Relaxed structures from a DFT study of these cases:
- an O vacancy with added 2 H near the interface of amorphous SiO2 on amorphous InGaZnO4 (model 2)
- an O vacancy near the interface of amorphous SiO2 on amorphous InGaZnO4 (model 2)

They can include metastable forms and reference structures, such as a clean host or a free molecule. Learned potentials proposed many of the starting structures, and made any amorphous part.

A periodic cell (Ga20H2In20O149Si35Zn20, charge +2), relaxed in HSE06:
246
Lattice="11 0 0 0 11 0 0 0 26.7144" pbc="T T T"
O 1.389 6.85 0.015
O 6.872 1.265 0.136
O 3.569 9.097 0.087
In 10.902 9.074 0.113
Zn 8.899 1.016 0.229
Zn 10.592 3.338 0.506
O 7.157 3.791 0.553
O 6.711 6.796 0.687
Zn 5.615 10.966 0.679
O 6.649 9.369 0.862
H 10.156 7.697 1.089
O 9.563 10.409 1.121
Ga 2.452 10.557 1.128
Zn 2.768 7.648 1.198
Zn 0.139 6.141 1.48
O 9.384 2.346 1.701
Zn 2.245 2.625 1.665
O 3.989 6.304 1.734
O 4.133 0.05 1.794
O 0.828 4.12 1.85
O 1.458 9.129 1.781
O 9.159 5.515 1.891
O 1.527 0.899 2.124
In 8.097 9.577 2.43
Zn 10.483 0.825 2.512
In 7.917 3.474 2.636
In 5.778 6.708 2.56
O 3.292 3.401 3.035
O 1.358 6.764 2.95
In 2.913 5.404 3.296
O 7.527 7.75 3.337
O 6.566 2.187 3.509
Ga 4.544 10.3 3.468
O 8.856 0.078 3.598
O 6.875 5.189 3.578
Ga 8.649 6.106 3.619
Ga 1.569 8.531 3.624
O 3.501 8.796 3.712
O 6.378 10.287 3.724
In 0.224 3.703 3.805
Zn 4.709 2.495 3.983
O 0.168 1.741 4.246
Zn 1.896 0.853 4.282
O 9.296 4.268 4.275
O 4.529 6.361 4.405
O 3.871 0.672 4.496
Ga 7.301 0.856 4.566
O 0.902 10.018 4.573
O 9.886 7.065 4.672
H 9.457 7.9 5.013
O 1.561 4.758 5.125
Zn 10.056 0.102 5.189
Zn 6.919 8.696 5.164
Ga 5.824 5.219 5.287
O 4.583 3.781 5.536
O 1.801 7.793 5.507
Ga 3.746 7.819 5.457
O 8.686 1.456 5.743
O 8.686 9.228 5.788
O 5.101 9.097 5.923
O 6.656 6.799 6.123
Ga 2.811 3.714 6.158
O 6.245 1.015 6.264
O 2.39 1.905 6.252
O 7.12 4.295 6.332
In 0.316 6.391 6.253
In 9.138 3.388 6.4
Ga 1.141 9.538 6.44
In 4.356 0.14 6.525
O 0.075 0.046 6.879
O 9.591 5.393 7.037
O 3.96 6.791 7.021
O 2.768 9.899 7.209
Zn 6.222 2.828 7.28
Ga 7.793 5.883 7.289
Zn 7.978 0.663 7.439
Ga 0.928 1.572 7.394
O 10.955 3.124 7.432
Zn 5.575 7.791 7.51
O 10.969 8.374 7.455
Ga 9.122 8.874 7.521
O 2.865 4.207 7.907
O 8.092 2.491 8.156
O 1.1 6.129 8.257
O 8.268 7.459 8.317
Ga 3.009 6.054 8.387
O 4.431 0.683 8.576
O 8.48 10.236 8.578
Zn 0.188 4.472 8.847
Zn 3.358 2.572 8.873
O 5.425 3.136 8.993
O 7.211 5.329 9.014
O 5.451 8.844 9.025
O 1.687 1.498 9.064
In 3.554 9.777 9.169
Ga 0.68 7.89 9.266
O 2.591 7.817 9.555
O 4.238 5.868 9.79
Ga 8.731 6.239 9.801
Ga 8.635 2.784 9.868
Ga 5.695 4.723 9.903
O 0.491 9.642 10.041
Zn 9.784 10.59 10.004
O 9.966 1.54 10.14
O 9.505 4.456 10.176
O 10.32 7.154 10.235
In 5.302 1.415 10.413
Ga 0.702 1.98 10.514
In 6.878 8.898 10.471
O 3.713 2.688 10.837
O 1.04 3.828 10.779
O 7.366 2.184 11.098
O 3.461 10.595 11.056
Ga 3.706 7.118 11.155
O 7.868 7.115 11.189
O 6.058 10.699 11.305
O 8.65 9.741 11.453
Ga 2.732 3.933 11.656
O 5.952 4.776 11.725
In 1.552 10.134 11.747
O 5.324 7.928 11.863
Zn 10.564 4.687 11.951
O 0.922 1.13 12.1
O 3.015 5.693 12.216
In 9.643 7.977 12.241
O 2.716 8.279 12.296
In 7.599 0.42 12.447
Zn 6.912 3.408 12.687
O 10.78 6.342 12.816
In 6.706 6.407 12.809
In 4.34 9.69 12.787
Zn 1.457 7.073 13.196
O 0.296 9.087 13.278
O 2.548 3.456 13.414
O 6.185 1.846 13.483
O 10.325 3.461 13.592
O 8.073 4.737 13.562
O 8.977 0.652 13.835
O 8.164 7.603 13.819
O 2.426 10.502 13.79
In 0.939 2.116 13.897
O 5.596 10.491 14.167
In 3.449 5.084 14.271
O 5.263 6.228 14.395
Si 1.127 9.864 14.48
Si 9.17 4.08 14.588
Si 5.608 0.999 14.752
O 0.162 0.073 14.994
O 2.171 6.515 15.062
Si 9.522 10.953 15.15
O 4.152 1.551 15.206
O 8.31 2.989 15.416
Si 8.173 8.089 15.366
O 9.003 9.456 15.361
O 4.027 8.238 15.612
O 1.643 2.473 15.721
Si 5.295 7.234 15.706
O 1.437 8.912 15.735
O 9.867 4.979 15.757
O 6.604 8.133 15.791
O 6.589 1.139 16.039
Si 2.523 7.77 16.047
Si 3.164 2.412 16.13
O 3.868 3.985 16.143
O 9.174 0.756 16.491
Si 7.98 1.832 16.488
O 8.856 7.185 16.49
O 5.079 6.213 16.94
Si 9.406 5.801 17.08
Si 4.655 4.733 17.414
O 2.541 7.494 17.617
O 3.174 1.933 17.655
O 5.932 3.882 17.807
O 8.254 5.034 17.91
O 7.97 2.395 17.993
O 10.569 6.142 18.147
O 0.765 0.744 18.394
Si 7.397 3.806 18.493
O 3.658 4.796 18.653
Si 2.032 1.735 18.772
Si 2.583 7.878 19.187
O 9.9 9.725 19.237
O 1.403 3.136 19.265
O 2.986 9.416 19.442
Si 10.869 0.014 19.543
Si 10.869 6.501 19.702
O 1.148 7.473 19.779
O 2.914 1.042 19.942
O 3.663 7.008 19.995
O 7.335 3.821 20.098
Si 3.793 5.419 20.148
O 9.911 1.084 20.316
O 9.713 7.38 20.433
O 0.117 5.098 20.492
Si 2.567 10.572 20.498
Si 1.256 3.954 20.648
Si 9.316 8.94 20.572
O 0.97 10.497 20.627
O 5.231 5.191 20.772
O 7.725 8.975 20.932
O 2.641 4.713 21.022
Si 6.499 4.415 21.344
Si 9.373 0.538 21.748
O 0.981 2.851 21.804
O 9.819 9.935 21.814
O 7.756 0.461 21.87
O 3.219 10.452 21.944
O 7.394 5.471 22.148
Si 7.258 9.925 22.182
O 5.938 3.22 22.276
O 5.67 9.748 22.268
O 9.996 1.48 22.9
Si 4.446 10.522 22.953
Si 0.419 2.204 23.153
O 4.987 0.991 23.34
O 9.616 4.933 23.387
Si 8.268 5.844 23.437
O 8.877 7.35 23.398
Si 5.353 2.53 23.582
O 7.834 9.652 23.694
O 1.313 1.125 24.002
O 3.951 3.177 24.145
O 0.412 3.378 24.263
O 0.951 5.904 24.338
O 3.917 9.834 24.311
Si 8.876 8.625 24.386
Si 10.759 4.82 24.485
O 6.452 2.737 24.774
O 7.462 5.579 24.787
O 3.173 7.288 24.862
O 10.284 9.18 24.887
Si 4.006 8.602 25.327
Si 2.106 6.211 25.423
O 5.577 8.204 25.404
Si 1.114 1.164 25.612
Si 3.443 3.34 25.656
O 8.186 8.127 25.818
O 2.84 4.812 25.867
O 10.171 4.851 26.029
O 10.672 1.661 26.166
O 2.287 2.262 26.215
O 1.438 10.721 26.273
Si 6.3 2.736 26.381
Si 6.729 8.14 26.498
In 8.217 5.525 26.649
O 4.691 2.959 26.663

A periodic cell (Ga20H2In20O149Si35Zn20), relaxed in HSE06:
246
Lattice="11 0 0 0 11 0 0 0 26.7144" pbc="T T T"
In 8.196 5.622 0.034
O 6.914 1.305 0.103
O 1.492 6.82 0.06
In 10.93 9.049 0.12
Zn 8.895 1.013 0.237
O 3.492 9.025 0.159
Zn 10.56 3.319 0.509
O 7.16 3.837 0.544
H 10.147 7.492 0.708
O 6.699 6.894 0.827
Zn 5.732 0.055 0.853
O 6.782 9.461 0.975
Ga 2.462 10.44 1.132
O 9.616 10.437 1.058
Zn 0.133 6.052 1.366
Zn 2.734 7.622 1.478
O 9.35 2.372 1.706
Zn 2.228 2.557 1.664
O 3.977 6.167 1.745
O 4.141 0.038 1.793
O 0.827 4.042 1.845
O 1.372 9.085 1.826
O 9.134 5.509 1.957
O 1.502 0.825 2.059
Zn 10.466 0.827 2.466
In 8.346 9.476 2.536
In 7.901 3.556 2.666
In 5.633 6.891 2.713
O 1.28 6.656 2.878
H 10.054 8.602 2.867
O 3.255 3.287 3.062
In 2.873 5.301 3.27
O 4.086 8.484 3.397
Ga 4.638 10.212 3.441
O 6.546 2.2 3.462
O 7.51 7.763 3.501
O 8.899 0.151 3.577
O 6.87 5.245 3.624
Ga 0.556 8.255 3.635
Ga 8.697 6.195 3.702
In 0.198 3.702 3.82
O 6.451 10.334 3.75
Zn 4.689 2.408 3.977
Zn 1.851 0.646 4.072
O 0.247 1.728 4.237
O 9.279 4.235 4.335
O 3.776 0.527 4.433
Ga 7.306 0.87 4.516
O 4.42 6.181 4.49
O 10.135 6.981 4.622
O 0.71 9.96 4.569
O 1.593 4.691 5.129
Zn 10.08 0.242 5.184
Zn 6.856 8.769 5.197
Ga 5.834 5.16 5.274
Ga 3.668 7.772 5.31
O 1.746 7.827 5.4
O 4.633 3.662 5.571
O 8.63 1.497 5.715
O 4.954 9.105 5.877
O 8.315 9.669 6.115
O 6.153 1.019 6.232
Ga 2.852 3.675 6.156
In 0.292 6.367 6.229
O 6.595 6.797 6.167
O 2.51 1.86 6.406
In 9.09 3.369 6.426
O 7.104 4.293 6.392
Ga 1.089 9.524 6.402
In 4.228 0.192 6.5
O 0.041 0.059 6.907
O 3.821 6.868 7.005
O 9.555 5.364 7.16
O 2.667 9.943 7.248
Zn 7.877 0.481 7.324
Zn 6.18 2.77 7.253
Ga 7.734 5.888 7.325
Ga 0.95 1.549 7.417
O 10.948 3.093 7.403
Zn 5.445 7.829 7.443
O 10.902 8.398 7.466
Ga 9.074 8.909 7.572
O 2.872 4.216 7.898
O 8.059 2.361 8.153
O 1.058 6.139 8.236
O 8.245 7.468 8.35
Ga 2.97 6.046 8.367
O 4.421 0.664 8.59
Zn 0.007 4.532 8.724
O 8.384 10.181 8.788
Zn 3.337 2.573 8.865
O 5.419 3.128 8.995
O 5.419 8.806 9.026
O 1.664 1.51 9.115
O 7.183 5.331 9.059
In 3.538 9.765 9.152
Ga 0.649 7.895 9.256
O 2.554 7.817 9.576
Ga 8.594 2.753 9.839
O 4.183 5.848 9.798
Ga 8.708 6.239 9.816
Ga 5.651 4.716 9.906
O 0.474 9.631 10.081
Zn 9.811 10.629 10.057
O 9.949 1.563 10.206
O 9.477 4.44 10.17
O 10.316 7.13 10.253
In 7.031 9.008 10.265
In 5.292 1.404 10.391
Ga 0.684 2.022 10.546
O 3.72 2.703 10.848
O 1.034 3.839 10.867
O 7.344 2.192 11.115
Ga 3.675 7.124 11.145
O 3.466 10.598 11.052
O 7.857 7.185 11.174
O 6.084 10.68 11.279
O 8.697 9.776 11.533
Ga 2.735 3.935 11.678
O 5.928 4.796 11.736
In 1.563 10.142 11.761
Zn 10.562 4.708 11.938
O 5.278 7.904 11.875
O 0.916 1.132 12.121
O 2.991 5.704 12.241
In 9.634 7.988 12.249
O 2.693 8.293 12.305
In 7.6 0.43 12.443
Zn 6.898 3.429 12.681
In 4.387 9.681 12.728
In 6.664 6.467 12.761
O 10.754 6.348 12.85
Zn 1.437 7.089 13.193
O 0.294 9.082 13.315
O 6.181 1.861 13.499
O 2.591 3.452 13.45
O 10.329 3.471 13.617
O 8.064 4.743 13.574
O 8.141 7.598 13.836
O 2.422 10.518 13.808
O 8.935 0.676 13.882
In 0.951 2.134 13.899
O 5.578 10.5 14.167
In 3.454 5.114 14.271
O 5.268 6.239 14.422
Si 1.127 9.876 14.495
Si 9.163 4.089 14.592
Si 5.602 1.005 14.753
O 0.147 0.077 15.013
O 2.167 6.531 15.087
O 4.154 1.559 15.236
Si 9.511 10.957 15.168
O 8.312 3.004 15.447
Si 8.16 8.091 15.374
O 8.994 9.457 15.379
O 1.635 2.471 15.741
Si 5.294 7.242 15.727
O 4.028 8.248 15.652
O 9.859 4.989 15.772
O 6.598 8.148 15.825
O 1.444 8.939 15.767
O 6.584 1.14 16.048
Si 3.158 2.423 16.143
Si 2.519 7.786 16.067
O 3.856 3.999 16.168
O 9.165 0.753 16.52
Si 7.974 1.833 16.497
O 8.838 7.191 16.51
O 5.08 6.222 16.968
Si 9.398 5.808 17.091
Si 4.65 4.741 17.431
O 2.534 7.507 17.643
O 3.166 1.942 17.672
O 5.929 3.89 17.822
O 8.257 5.034 17.935
O 7.955 2.393 18.009
O 10.558 6.159 18.163
O 0.765 0.746 18.428
Si 7.392 3.807 18.509
O 3.665 4.798 18.682
Si 2.034 1.737 18.796
Si 2.581 7.883 19.212
O 1.406 3.138 19.293
O 9.905 9.727 19.271
O 2.987 9.417 19.482
Si 10.87 0.019 19.58
Si 10.862 6.51 19.72
O 1.145 7.477 19.802
O 2.92 1.042 19.962
O 3.661 7.009 20.018
O 7.326 3.83 20.114
Si 3.796 5.42 20.178
O 9.907 1.089 20.343
O 0.112 5.103 20.499
O 9.71 7.388 20.458
Si 2.573 10.579 20.54
Si 9.312 8.949 20.609
Si 1.249 3.958 20.676
O 0.976 10.507 20.662
O 5.231 5.196 20.812
O 2.635 4.719 21.044
O 7.722 8.983 20.962
Si 6.49 4.391 21.379
Si 9.361 0.549 21.778
O 0.959 2.862 21.826
O 9.818 9.95 21.838
O 7.742 0.463 21.875
O 3.228 10.463 21.982
O 7.386 5.409 22.221
Si 7.245 9.93 22.219
O 5.907 3.165 22.253
O 5.659 9.72 22.298
O 9.972 1.507 22.919
Si 4.443 10.49 23.016
Si 0.4 2.227 23.191
O 5.024 0.948 23.391
O 9.648 5.013 23.432
O 8.78 7.384 23.405
Si 8.256 5.852 23.503
Si 5.361 2.501 23.597
O 7.827 9.696 23.727
O 1.302 1.14 24.005
O 3.95 3.131 24.139
O 0.394 3.409 24.281
O 1.002 5.915 24.387
Si 8.844 8.639 24.428
O 3.891 9.8 24.356
Si 10.783 4.866 24.541
O 6.473 2.772 24.754
O 7.48 5.577 24.861
O 3.262 7.25 24.876
O 10.271 9.168 24.876
Si 4.002 8.592 25.417
Si 2.18 6.203 25.471
O 5.593 8.314 25.535
Si 1.13 1.138 25.628
Si 3.464 3.304 25.663
O 2.882 4.775 25.856
O 8.157 8.142 25.851
O 10.179 4.883 26.075
O 10.693 1.659 26.161
O 2.309 2.233 26.213
O 1.468 10.69 26.245
Si 6.335 2.773 26.372
O 4.72 2.935 26.649
Si 6.747 8.227 26.631

A periodic cell (Ga20H2In20O149Si35Zn20), relaxed in HSE06:
246
Lattice="11 0 0 0 11 0 0 0 26.7144" pbc="T T T"
In 8.272 5.553 0.005
In 10.916 9.168 0.012
O 1.551 6.69 0.091
O 3.501 9.078 0.09
Zn 8.95 1.055 0.228
O 6.965 1.278 0.2
Zn 10.639 3.366 0.543
H 10.293 7.542 0.484
O 7.185 3.821 0.574
O 6.805 6.854 0.744
O 6.889 9.406 1.028
Ga 2.514 10.514 1.096
O 9.711 10.513 1.06
Zn 5.903 0.041 1.16
Zn 2.776 7.646 1.279
Zn 0.127 6.202 1.485
O 9.415 2.393 1.714
Zn 2.272 2.622 1.687
O 4.025 6.297 1.756
O 1.44 9.133 1.763
O 4.179 10.962 1.85
O 0.875 4.106 1.892
O 9.194 5.558 1.965
O 1.577 0.881 2.064
Zn 10.488 0.817 2.466
In 8.508 9.322 2.529
In 5.789 6.688 2.61
In 7.915 3.453 2.696
H 9.899 8.28 2.719
O 3.39 3.406 2.97
O 1.348 6.755 2.952
In 2.9 5.373 3.288
O 6.53 2.099 3.419
O 7.383 7.688 3.522
O 8.841 0.065 3.576
O 6.854 5.127 3.619
Ga 1.443 8.523 3.613
Ga 4.49 10.23 3.562
Ga 8.65 6.154 3.725
O 3.4 8.753 3.716
In 0.181 3.72 3.825
O 6.314 10.274 3.757
Zn 4.714 2.463 3.992
Zn 1.87 0.763 4.133
O 0.205 1.729 4.205
O 9.246 4.137 4.327
O 3.781 0.665 4.488
Ga 7.255 0.774 4.517
O 4.468 6.326 4.451
O 0.841 10.03 4.567
O 9.83 6.899 4.845
O 1.593 4.696 5.103
Zn 10.048 0.25 5.158
Zn 6.83 8.721 5.176
Ga 5.793 5.199 5.307
O 1.708 7.822 5.54
Ga 3.647 7.791 5.454
O 4.574 3.74 5.554
O 8.581 1.463 5.697
O 4.955 9.106 5.923
O 8.237 9.668 6.135
Ga 2.808 3.696 6.179
In 0.192 6.412 6.237
O 6.574 6.773 6.204
O 6.121 1.026 6.251
O 2.464 1.877 6.41
In 9.057 3.336 6.414
O 7.074 4.276 6.388
Ga 1.056 9.536 6.436
In 4.205 0.214 6.541
O 0.006 0.065 6.877
O 3.858 6.812 7.052
Zn 7.842 0.457 7.324
Zn 6.185 2.762 7.289
O 9.519 5.297 7.261
Ga 7.72 5.853 7.343
O 2.648 9.948 7.271
Ga 0.919 1.545 7.43
O 10.919 3.077 7.385
Zn 5.479 7.814 7.493
O 10.851 8.422 7.497
Ga 9.017 8.892 7.572
O 2.828 4.212 7.926
O 8.045 2.338 8.159
O 1.019 6.149 8.229
Ga 2.926 6.043 8.4
O 8.202 7.452 8.361
O 4.393 0.661 8.62
Zn 10.937 4.541 8.687
O 8.355 10.168 8.804
Zn 3.307 2.576 8.894
O 5.388 3.122 9.009
O 1.635 1.501 9.125
O 7.151 5.312 9.081
O 5.394 8.798 9.064
In 3.516 9.757 9.178
Ga 0.617 7.89 9.266
O 2.527 7.804 9.579
Ga 8.579 2.744 9.845
O 4.146 5.831 9.828
Ga 8.68 6.224 9.828
Ga 5.62 4.707 9.928
O 0.459 9.625 10.096
Zn 9.793 10.617 10.06
O 9.933 1.552 10.214
O 9.455 4.427 10.191
O 10.286 7.122 10.264
In 7.016 9.004 10.29
In 5.272 1.397 10.415
Ga 0.664 2.02 10.564
O 3.703 2.698 10.87
O 1.023 3.826 10.899
O 7.326 2.186 11.117
O 3.45 10.595 11.073
Ga 3.659 7.117 11.166
O 7.837 7.178 11.187
O 6.071 10.676 11.298
O 8.687 9.769 11.547
Ga 2.721 3.932 11.703
O 5.902 4.79 11.758
In 1.545 10.137 11.779
Zn 10.55 4.706 11.942
O 5.26 7.899 11.898
O 0.903 1.127 12.139
O 2.971 5.703 12.266
In 9.62 7.979 12.259
O 2.674 8.289 12.311
In 7.598 0.428 12.449
Zn 6.894 3.426 12.684
In 4.372 9.676 12.75
In 6.651 6.461 12.777
O 10.741 6.343 12.86
Zn 1.422 7.087 13.213
O 0.286 9.075 13.338
O 6.193 1.854 13.503
O 2.591 3.45 13.476
O 10.32 3.462 13.62
O 8.057 4.739 13.576
O 8.13 7.595 13.846
O 2.421 10.506 13.824
O 8.937 0.676 13.885
In 0.945 2.136 13.914
O 5.577 10.496 14.179
In 3.449 5.122 14.286
O 5.265 6.244 14.439
Si 1.123 9.872 14.514
Si 9.159 4.088 14.593
Si 5.607 1.003 14.757
O 0.146 0.079 15.023
O 2.162 6.537 15.106
O 4.157 1.57 15.213
Si 9.509 10.957 15.172
Si 8.156 8.093 15.382
O 8.994 9.456 15.383
O 8.313 3.01 15.46
Si 5.29 7.253 15.739
O 4.024 8.257 15.656
O 1.639 2.475 15.755
O 9.868 4.997 15.756
O 6.596 8.158 15.838
O 1.438 8.943 15.792
O 6.581 1.145 16.057
Si 3.17 2.43 16.131
Si 2.519 7.791 16.085
O 3.869 4.006 16.171
O 9.162 0.751 16.524
Si 7.973 1.835 16.506
O 8.833 7.188 16.515
O 5.072 6.237 16.983
Si 9.425 5.814 17.082
Si 4.671 4.744 17.432
O 3.205 1.936 17.654
O 2.553 7.511 17.66
O 5.973 3.914 17.79
O 7.965 2.389 18.02
O 8.314 5.029 17.952
O 10.608 6.178 18.125
O 0.797 0.735 18.381
Si 7.421 3.815 18.507
O 3.71 4.769 18.701
Si 2.057 1.732 18.76
O 1.422 3.135 19.246
Si 2.613 7.869 19.234
O 9.939 9.716 19.209
Si 10.893 0.012 19.527
O 3.023 9.4 19.517
Si 10.887 6.502 19.693
O 1.179 7.453 19.823
O 2.935 1.042 19.933
O 3.698 6.985 20.023
O 7.335 3.848 20.109
Si 3.812 5.394 20.196
O 9.924 1.084 20.28
O 9.725 7.382 20.41
O 0.106 5.081 20.457
Si 9.326 8.943 20.541
Si 2.584 10.59 20.531
Si 1.247 3.941 20.635
O 0.986 10.508 20.626
O 5.218 5.147 20.882
O 7.729 8.979 20.859
O 2.62 4.709 21.031
Si 6.532 4.396 21.398
Si 9.363 0.545 21.709
O 7.743 0.463 21.771
O 0.957 2.827 21.767
O 9.813 9.944 21.776
O 3.215 10.535 21.987
O 5.641 9.727 22.141
Si 7.231 9.932 22.102
O 7.426 5.453 22.197
O 6.04 3.151 22.3
O 9.968 1.493 22.863
Si 4.481 10.489 22.957
Si 0.398 2.208 23.139
O 5.126 0.907 23.377
O 9.7 5.055 23.391
O 8.835 7.424 23.368
Si 8.309 5.893 23.472
Si 5.467 2.455 23.615
O 7.771 9.694 23.621
O 1.297 1.133 23.972
O 4.045 3.078 24.133
O 0.408 3.401 24.214
Si 8.846 8.714 24.347
O 3.954 9.747 24.275
O 1.058 5.888 24.384
Si 10.818 4.857 24.507
O 6.554 2.7 24.805
O 7.543 5.606 24.834
O 10.245 9.339 24.77
O 3.303 7.233 24.901
Si 4.057 8.593 25.382
Si 2.237 6.151 25.469
Si 1.146 1.177 25.595
Si 3.535 3.264 25.645
O 5.637 8.322 25.563
O 2.99 4.748 25.816
O 8.211 8.231 25.793
O 10.207 4.849 26.035
O 10.728 1.72 26.15
O 2.346 2.234 26.176
O 1.477 10.727 26.226
Si 6.376 2.72 26.418
Si 6.83 8.238 26.616
O 4.762 2.889 26.663

A periodic cell (Ga20H2In20O149Si35Zn20, charge +3, net moment 1 μB), relaxed in HSE06:
246
Lattice="11 0 0 0 11 0 0 0 26.7144" pbc="T T T"
O 1.399 6.841 0.019
O 6.88 1.256 0.134
O 3.578 9.093 0.08
In 10.907 9.06 0.11
Zn 8.904 1.005 0.219
Zn 10.599 3.327 0.502
O 7.163 3.78 0.55
O 6.717 6.787 0.693
Zn 5.619 10.953 0.661
O 6.65 9.355 0.869
H 10.166 7.685 1.101
O 9.572 10.401 1.124
Ga 2.465 10.541 1.111
Zn 2.786 7.642 1.182
Zn 0.146 6.127 1.475
O 9.396 2.335 1.707
Zn 2.26 2.623 1.655
O 4.142 0.037 1.786
O 3.996 6.307 1.754
O 1.472 9.115 1.778
O 0.837 4.11 1.851
O 9.155 5.495 1.906
O 1.535 0.888 2.114
In 8.104 9.565 2.423
Zn 10.481 0.812 2.502
In 7.929 3.475 2.626
In 5.794 6.701 2.567
O 1.345 6.746 2.974
O 3.281 3.394 3.06
In 2.917 5.403 3.303
O 7.538 7.746 3.355
O 6.577 2.191 3.51
Ga 4.55 10.29 3.458
O 8.862 0.061 3.602
O 6.888 5.187 3.601
Ga 8.658 6.097 3.63
Ga 1.567 8.517 3.614
O 3.498 8.79 3.724
O 6.382 10.277 3.73
In 0.238 3.685 3.802
Zn 4.721 2.499 3.976
Zn 1.9 0.807 4.197
O 0.191 1.724 4.263
O 9.314 4.25 4.291
O 4.546 6.354 4.425
O 3.86 0.672 4.467
Ga 7.304 0.847 4.552
O 0.9 9.998 4.569
O 9.876 7.045 4.715
H 9.45 7.884 5.047
O 1.57 4.741 5.145
Zn 10.068 0.1 5.186
Zn 6.921 8.703 5.171
Ga 5.85 5.228 5.306
O 1.796 7.787 5.527
Ga 3.748 7.819 5.452
O 4.618 3.768 5.569
O 8.678 1.427 5.75
O 8.688 9.214 5.823
O 5.097 9.097 5.931
Ga 2.832 3.702 6.159
O 6.688 6.811 6.179
O 6.226 1.017 6.251
O 2.46 1.885 6.316
In 0.328 6.376 6.257
In 9.14 3.361 6.385
O 7.148 4.311 6.353
Ga 1.15 9.518 6.437
In 4.316 0.181 6.501
O 0.073 0.016 6.886
O 3.947 6.789 7.025
O 9.631 5.349 7.08
Zn 6.194 2.837 7.24
O 2.767 9.914 7.211
Ga 7.837 5.881 7.322
Zn 7.925 0.639 7.429
Ga 0.949 1.535 7.383
O 10.954 3.07 7.428
Zn 5.556 7.795 7.499
O 10.992 8.376 7.513
Ga 9.153 8.885 7.544
O 2.829 4.209 7.91
O 8.067 2.472 8.146
O 1.089 6.14 8.304
Ga 2.999 6.046 8.382
O 8.421 7.423 8.389
O 4.448 0.694 8.569
O 8.434 10.219 8.604
Zn 0.183 4.451 8.784
Zn 3.342 2.566 8.851
O 5.416 3.158 8.97
O 7.203 5.369 9.043
O 5.45 8.826 9.03
O 1.69 1.449 9.07
In 3.574 9.8 9.152
Ga 0.701 7.882 9.302
O 2.599 7.854 9.563
Ga 8.598 2.774 9.847
O 4.215 5.868 9.795
Ga 5.68 4.733 9.89
Ga 8.733 6.219 9.868
Zn 9.754 10.637 9.999
O 9.953 1.565 10.146
O 0.398 9.595 10.125
O 9.474 4.444 10.184
In 5.293 1.446 10.391
O 10.412 7.08 10.422
In 6.888 8.946 10.443
Ga 0.704 1.974 10.494
O 3.705 2.724 10.819
O 1.028 3.821 10.758
O 3.453 10.634 11.036
O 7.335 2.202 11.097
Ga 3.725 7.143 11.134
O 7.9 7.177 11.214
O 6.032 10.721 11.303
O 8.613 9.815 11.471
Ga 2.721 3.97 11.631
O 5.944 4.814 11.714
In 1.562 10.155 11.736
Zn 10.508 4.524 11.912
O 5.343 7.947 11.857
O 0.893 1.132 12.092
O 2.979 5.736 12.212
In 9.589 8.127 12.278
O 2.747 8.328 12.266
In 7.537 0.465 12.482
O 10.833 6.348 12.542
Zn 6.886 3.441 12.673
In 6.703 6.433 12.802
In 4.366 9.732 12.751
Zn 1.527 7.117 13.16
O 0.31 8.996 13.309
O 2.531 3.479 13.387
O 6.156 1.901 13.5
O 8.094 4.745 13.523
O 10.348 3.504 13.609
O 8.971 0.697 13.817
O 8.233 7.551 13.844
O 2.395 10.507 13.771
In 0.959 2.107 13.887
O 5.61 10.535 14.148
In 3.44 5.081 14.273
O 5.256 6.218 14.379
Si 1.117 9.856 14.488
Si 9.158 4.1 14.591
Si 5.591 1.036 14.763
O 0.138 0.067 14.959
O 2.132 6.541 15.013
Si 9.5 10.982 15.131
O 4.125 1.556 15.209
O 8.966 9.486 15.304
O 8.314 3.009 15.418
Si 8.177 8.098 15.378
O 4.016 8.222 15.592
O 1.629 2.493 15.711
O 9.836 5.053 15.723
Si 5.287 7.224 15.692
O 6.597 8.128 15.739
O 1.441 8.934 15.755
O 6.579 1.172 16.042
Si 2.512 7.771 16.042
Si 3.145 2.422 16.142
O 3.852 3.995 16.142
O 9.164 0.77 16.48
Si 7.975 1.853 16.496
O 8.862 7.246 16.535
O 5.084 6.209 16.928
Si 9.392 5.832 17.09
Si 4.65 4.734 17.419
O 2.538 7.463 17.602
O 3.154 1.94 17.658
O 5.925 3.874 17.797
O 8.226 5.053 17.881
O 7.98 2.416 17.996
O 10.563 6.128 18.151
O 0.754 0.747 18.396
Si 7.389 3.822 18.494
O 3.655 4.8 18.654
Si 2.02 1.733 18.786
Si 2.579 7.871 19.175
O 9.892 9.724 19.235
O 1.4 3.138 19.276
O 2.977 9.412 19.409
Si 10.864 0.009 19.548
Si 10.866 6.497 19.709
O 1.145 7.467 19.763
O 2.911 1.032 19.941
O 3.663 7.011 19.985
O 7.335 3.842 20.094
Si 3.79 5.422 20.154
O 9.912 1.082 20.325
O 9.71 7.378 20.431
O 0.112 5.097 20.499
Si 2.566 10.557 20.487
Si 9.313 8.939 20.574
O 0.971 10.482 20.619
Si 1.253 3.956 20.66
O 5.229 5.195 20.771
O 7.724 8.971 20.935
O 2.637 4.72 21.026
Si 6.498 4.422 21.349
Si 9.373 0.534 21.757
O 0.981 2.854 21.814
O 9.821 9.931 21.815
O 7.757 0.456 21.878
O 3.222 10.422 21.928
O 7.395 5.474 22.151
Si 7.259 9.92 22.187
O 5.939 3.22 22.272
O 5.673 9.737 22.27
O 9.997 1.475 22.908
Si 4.444 10.513 22.943
Si 0.419 2.201 23.161
O 4.977 0.987 23.32
O 9.613 4.923 23.398
Si 8.269 5.841 23.442
O 8.886 7.343 23.403
Si 5.352 2.522 23.574
O 7.836 9.644 23.7
O 1.318 1.121 24.003
O 3.953 3.171 24.144
O 0.411 3.371 24.276
O 0.952 5.897 24.342
O 3.919 9.829 24.306
Si 8.88 8.619 24.389
Si 10.76 4.814 24.491
O 6.451 2.721 24.769
O 7.458 5.578 24.79
O 3.178 7.279 24.863
O 10.288 9.177 24.89
Si 4.013 8.595 25.317
Si 2.112 6.202 25.422
O 5.583 8.197 25.405
Si 1.119 1.155 25.612
Si 3.448 3.333 25.655
O 8.193 8.12 25.825
O 2.845 4.803 25.872
O 10.177 4.85 26.041
O 10.678 1.649 26.172
O 2.293 2.253 26.222
O 1.441 10.71 26.27
Si 6.304 2.725 26.376
Si 6.734 8.129 26.499
In 8.22 5.516 26.646
O 4.696 2.95 26.665
